Crystal record: PtPd5 (P-62m)

This crystal was derived from PtAg5 (P-62m; itself a constructed crystal) by replacing Ag by Pd.

We optimised the atoms and lattice with plane-wave PBEsol in VASP, keeping the symmetry. For comparison we relaxed it with the machine-learned potential MACE-MPA-0, r2SCAN (VASP) and BEEF-vdW (VASP).

Computing times, on virtual CPUs of a shared Intel Xeon server
Method | k-points | One run
PBEsol (VASP) | 9×9×9 | 55 s on 1 CPU
BEEF-vdW (VASP) | 9×9×9 | 98 s on 1 CPU
r2SCAN (VASP) | 9×9×9 | 2.8 min on 1 CPU
RPA@r2SCAN (VASP) | n/a | 85 min on 16 CPUs
MACE-MPA-0 | n/a | under 1 s on 1 CPU
One run is the wall time to compute the 6-atom cell from scratch, at fixed geometry with those k-points, plus any analysis of its bands, orbitals and charges, which differs between methods. The RPA's time for a cell covers about twenty starts of its program, on the primitive cell and several k-meshes, which count as one run.

BEEF-vdW is a GGA with nonlocal correlation for dispersion forces, fitted with surface chemistry in mind. The density of states is a broadened average over interpolated bands, and can be 20% or more from the value at the Fermi level itself.

data_PtPd5
_symmetry_space_group_name_H-M 'P-62m'
_symmetry_Int_Tables_number 189
_cell_length_a 4.712
_cell_length_b 4.712
_cell_length_c 4.574
_cell_angle_alpha 90
_cell_angle_beta 90
_cell_angle_gamma 120
loop_
_atom_site_label
_atom_site_fract_x
_atom_site_fract_y
_atom_site_fract_z
Pd1 0.3333 0.6667 0
Pd2 0 0.6687 0.5
Pt1 0 0 0

Formation energy (eV/atom): PBEsol gives 0.031, MACE-MPA-0 gives 0.011, r2SCAN gives 0.027, BEEF-vdW gives 0.025
Volume per atom (Å³): PBEsol gives 14.66, MACE-MPA-0 gives 15.57, r2SCAN gives 15.09, BEEF-vdW gives 15.83
Bulk modulus (GPa): MACE-MPA-0 gives 158
Density of states at E_F (states/eV per atom): PBEsol gives 2.23, r2SCAN gives 2.13, BEEF-vdW gives 2.46

It has no band gap in PBEsol, and the states at the Fermi level are mainly Pd d. The hybrid HSE06 in the program VASP has no result, as it failed a test of convergence.

At 0 K, MACE-MPA-0 finds no imaginary vibration in a supercell of 48 atoms. In PBEsol it is unstable against its elements. The RPA's numerical error is about 5 meV per atom in a crystal with a clear gap and 15 in one without, or at times three times that, so it doesn't resolve smaller differences. In RPA@r2SCAN (VASP), at the PBEsol geometry and so with some strain energy, this crystal's formation energy from the elements is 0.010 eV/atom.